Relaxed structures: BiTeI on antimonene

In the stack, the two sheets are strained by up to about 3% to share a cell.

The stack (Bi12I12Sb26Te12), relaxed in r2SCAN+rVV10:
62
Lattice="14.8855 0 0 -7.4427 12.8912 0 0 0 23.1723" pbc="T T F"
Sb 10.868 0.988 7.019
Sb 6.866 1.993 7.02
Sb 2.876 2.976 7.011
Sb -1.143 3.941 6.999
Sb 9.733 4.942 7.016
Sb 5.748 5.958 7.01
Sb 1.731 6.944 6.975
Sb -2.305 7.921 6.988
Sb 8.591 8.923 7.024
Sb 4.587 9.931 7.009
Sb 0.553 10.927 6.992
Sb -3.45 11.908 7.02
Sb 7.443 12.887 7.028
Sb 8.573 0.332 8.632
Sb 4.583 1.326 8.639
Sb 0.589 2.316 8.627
Sb 11.458 3.298 8.631
Sb 7.446 4.3 8.642
Sb 3.447 5.305 8.604
Sb -0.561 6.273 8.578
Sb 10.308 7.254 8.625
Sb 6.293 8.273 8.631
Sb 2.274 9.267 8.587
Sb -1.729 10.232 8.603
Sb -5.728 11.232 8.646
Sb 5.145 12.238 8.639
I 2.789 0.173 12.331
I 10.249 0.168 12.34
I -0.949 2.32 12.342
I 6.515 2.315 12.332
I 10.223 4.48 12.338
I 6.511 6.601 12.34
I -4.65 8.783 12.342
I 6.519 10.904 12.331
I 2.773 4.449 12.36
I -0.942 6.629 12.379
I 2.805 8.747 12.373
I -0.909 10.926 12.36
Bi 0.31 0.169 14.456
Bi 7.753 0.173 14.466
Bi 4.034 2.317 14.463
Bi 11.473 2.318 14.462
Bi 0.309 4.464 14.475
Bi 7.753 4.466 14.463
Bi -3.416 6.615 14.471
Bi 4.035 6.614 14.473
Bi 0.31 8.766 14.482
Bi 7.753 8.764 14.459
Bi -3.413 10.915 14.464
Bi 4.034 10.915 14.467
Te 5.277 0.169 16.204
Te 12.718 0.174 16.201
Te 1.55 2.312 16.202
Te 8.994 2.323 16.206
Te -2.179 4.469 16.207
Te 5.273 4.458 16.207
Te 1.552 6.611 16.21
Te 8.985 6.616 16.205
Te -2.175 8.769 16.208
Te 5.274 8.762 16.203
Te -5.895 10.913 16.197
Te 1.558 10.919 16.208
